Relaxed structures from a DFT study of Cr(CO)6 adsorbed on Si(111), with one H on each top Si atom

They can include metastable forms and reference structures, such as a clean host or a free molecule. Learned potentials proposed many of the starting structures, and made any amorphous part.

A slab (C6CrH18O6Si54), relaxed in r2SCAN+rVV10 with the first 27 atoms held:
85
Lattice="11.531 0 0 -5.7655 9.9862 0 0 0 31" pbc="T T F"
H 1.922 1.11 5
H 5.766 1.11 5
H 9.609 1.11 5
H 0 4.438 5
H 3.844 4.438 5
H 7.687 4.438 5
H -1.922 7.767 5
H 1.922 7.767 5
H 5.766 7.767 5
Si 1.922 1.11 6.496
Si 5.766 1.11 6.496
Si 9.609 1.11 6.496
Si 0 4.438 6.496
Si 3.844 4.438 6.496
Si 7.687 4.438 6.496
Si -1.922 7.767 6.496
Si 1.922 7.767 6.496
Si 5.766 7.767 6.496
Si 0 0 7.28
Si 3.844 0 7.28
Si 7.687 0 7.28
Si -1.922 3.329 7.28
Si 1.922 3.329 7.28
Si 5.766 3.329 7.28
Si -3.844 6.657 7.28
Si 0 6.657 7.28
Si 3.844 6.657 7.28
Si 3.846 -0.001 9.627
Si 7.689 0 9.629
Si -1.922 3.329 9.631
Si 1.924 3.329 9.627
Si 5.769 3.329 9.631
Si -3.842 6.655 9.631
Si 0.001 6.656 9.629
Si 3.846 6.656 9.629
Si -5.765 9.985 9.627
Si 0.003 2.218 10.408
Si 3.846 2.219 10.411
Si 7.69 2.218 10.423
Si -1.919 5.547 10.424
Si 1.924 5.548 10.415
Si 5.768 5.547 10.421
Si -3.842 8.876 10.41
Si 0.003 8.875 10.414
Si 3.845 8.875 10.414
Si 0.005 2.217 12.755
Si 3.846 2.218 12.76
Si 7.691 2.213 12.779
Si -1.914 5.549 12.779
Si 1.926 5.548 12.765
Si 5.766 5.548 12.776
Si -3.841 8.876 12.759
Si 0.004 8.875 12.765
Si 3.846 8.874 12.765
Si 1.926 1.108 13.522
Si 5.763 1.106 13.529
Si 9.622 1.106 13.527
Si 0.011 4.43 13.527
Si 3.844 4.433 13.53
Si 7.692 4.437 13.528
Si -1.92 7.773 13.529
Si 1.925 7.766 13.531
Si 5.771 7.771 13.529
H 1.923 1.109 15.018
H 5.74 1.101 15.023
H 9.649 1.1 15.021
H 0.03 4.408 15.021
H 3.834 4.421 15.025
H 7.69 4.438 15.025
H -1.928 7.797 15.023
H 1.925 7.766 15.027
H 5.776 7.787 15.024
O 7.735 1.919 16.893
O -1.609 5.685 16.879
O 5.609 5.663 17.02
C 7.774 2.855 17.546
C -2.402 5.191 17.537
C 6.446 5.184 17.632
Cr 7.829 4.389 18.656
C 9.215 3.589 19.671
C 6.536 3.597 19.793
C 7.877 5.913 19.781
O -1.48 3.104 20.279
O 5.758 3.118 20.478
O -3.624 6.832 20.459

A slab (C6CrH18O6Si54), relaxed in r2SCAN+rVV10 with the first 27 atoms held:
85
Lattice="11.531 0 0 -5.7655 9.9862 0 0 0 31" pbc="T T F"
H 1.922 1.11 5
H 5.766 1.11 5
H 9.609 1.11 5
H 0 4.438 5
H 3.844 4.438 5
H 7.687 4.438 5
H -1.922 7.767 5
H 1.922 7.767 5
H 5.766 7.767 5
Si 1.922 1.11 6.496
Si 5.766 1.11 6.496
Si 9.609 1.11 6.496
Si 0 4.438 6.496
Si 3.844 4.438 6.496
Si 7.687 4.438 6.496
Si -1.922 7.767 6.496
Si 1.922 7.767 6.496
Si 5.766 7.767 6.496
Si 0 0 7.28
Si 3.844 0 7.28
Si 7.687 0 7.28
Si -1.922 3.329 7.28
Si 1.922 3.329 7.28
Si 5.766 3.329 7.28
Si -3.844 6.657 7.28
Si 0 6.657 7.28
Si 3.844 6.657 7.28
Si 1.922 3.329 9.629
Si 5.764 3.329 9.629
Si 9.609 3.327 9.627
Si 0.001 6.656 9.629
Si 3.843 6.655 9.633
Si 7.685 6.656 9.629
Si -1.922 9.985 9.629
Si 1.922 9.983 9.629
Si 5.764 9.983 9.629
Si 0.001 2.216 10.408
Si 3.844 2.217 10.416
Si 7.686 2.216 10.41
Si -1.922 5.548 10.407
Si 1.922 5.546 10.422
Si 5.766 5.546 10.425
Si -3.844 8.875 10.416
Si 0 8.875 10.416
Si 3.843 8.874 10.421
Si -0.001 2.215 12.755
Si 3.844 2.215 12.767
Si 7.688 2.216 12.757
Si -1.923 5.546 12.754
Si 1.917 5.542 12.777
Si 5.769 5.544 12.781
Si -3.843 8.875 12.768
Si -0.002 8.875 12.768
Si 3.842 8.877 12.776
Si 1.919 1.109 13.528
Si 5.769 1.108 13.528
Si 9.61 1.114 13.526
Si -0.01 4.43 13.522
Si 3.843 4.433 13.532
Si 7.697 4.43 13.525
Si -1.922 7.761 13.528
Si 1.92 7.764 13.532
Si 5.767 7.767 13.533
H 1.915 1.112 15.024
H 5.773 1.111 15.024
H 9.612 1.14 15.018
H -0.042 4.413 15.013
H 3.841 4.419 15.027
H 7.73 4.413 15.017
H -1.921 7.754 15.024
H 1.911 7.767 15.027
H 5.773 7.779 15.029
O 1.641 5.332 16.919
O 5.986 5.416 16.882
O 3.744 9.123 16.989
C 5.158 5.857 17.534
C 2.463 5.804 17.555
C 3.766 8.16 17.603
Cr 3.804 6.577 18.645
C 3.845 4.999 19.692
C 2.455 7.29 19.769
C 5.133 7.347 19.755
O 3.87 4.047 20.321
O 1.64 7.717 20.445
O 5.933 7.811 20.425

A slab (C6CrH18O6Si54), relaxed in r2SCAN+rVV10 with the first 27 atoms held:
85
Lattice="11.531 0 0 -5.7655 9.9862 0 0 0 31" pbc="T T F"
H 1.922 1.11 5
H 5.766 1.11 5
H 9.609 1.11 5
H 0 4.438 5
H 3.844 4.438 5
H 7.687 4.438 5
H -1.922 7.767 5
H 1.922 7.767 5
H 5.766 7.767 5
Si 1.922 1.11 6.496
Si 5.766 1.11 6.496
Si 9.609 1.11 6.496
Si 0 4.438 6.496
Si 3.844 4.438 6.496
Si 7.687 4.438 6.496
Si -1.922 7.767 6.496
Si 1.922 7.767 6.496
Si 5.766 7.767 6.496
Si 0 0 7.28
Si 3.844 0 7.28
Si 7.687 0 7.28
Si -1.922 3.329 7.28
Si 1.922 3.329 7.28
Si 5.766 3.329 7.28
Si -3.844 6.657 7.28
Si 0 6.657 7.28
Si 3.844 6.657 7.28
Si -1.92 3.327 9.627
Si 1.922 3.329 9.63
Si 5.765 3.328 9.627
Si -3.843 6.658 9.627
Si 0.002 6.658 9.63
Si 3.843 6.658 9.63
Si -5.766 9.985 9.63
Si -1.921 9.985 9.63
Si 1.922 9.984 9.63
Si 0.001 2.218 10.417
Si 3.844 2.218 10.417
Si 7.689 2.219 10.408
Si -1.921 5.546 10.409
Si 1.923 5.547 10.421
Si 5.767 5.546 10.409
Si -3.843 8.876 10.417
Si 0.001 8.876 10.422
Si 3.845 8.876 10.422
Si -0.002 2.22 12.769
Si 3.848 2.219 12.77
Si 7.689 2.22 12.755
Si -1.922 5.545 12.756
Si 1.923 5.547 12.775
Si 5.768 5.545 12.757
Si -3.842 8.872 12.77
Si 0.001 8.875 12.777
Si 3.845 8.875 12.776
Si 1.923 1.108 13.523
Si 5.773 1.112 13.529
Si 9.606 1.112 13.529
Si -0.003 4.439 13.529
Si 3.85 4.439 13.53
Si 7.689 4.436 13.52
Si -1.921 7.758 13.529
Si 1.924 7.765 13.538
Si 5.768 7.759 13.529
H 1.923 1.11 15.019
H 5.792 1.133 15.022
H 9.59 1.13 15.023
H -0.024 4.444 15.024
H 3.871 4.443 15.024
H 7.69 4.436 15.017
H -1.929 7.732 15.023
H 5.775 7.734 15.023
H 1.924 7.765 15.034
O -1.662 9.833 16.885
O 5.534 9.823 16.921
O 1.921 3.575 16.976
C 3.287 0.3 17.542
C 0.594 0.293 17.566
C 1.931 2.62 17.602
Cr 1.948 1.045 18.656
C -3.801 9.456 19.709
C 0.618 1.787 19.783
C 3.296 1.799 19.754
O -3.791 8.505 20.341
O 4.109 2.254 20.415
O -0.184 2.234 20.462
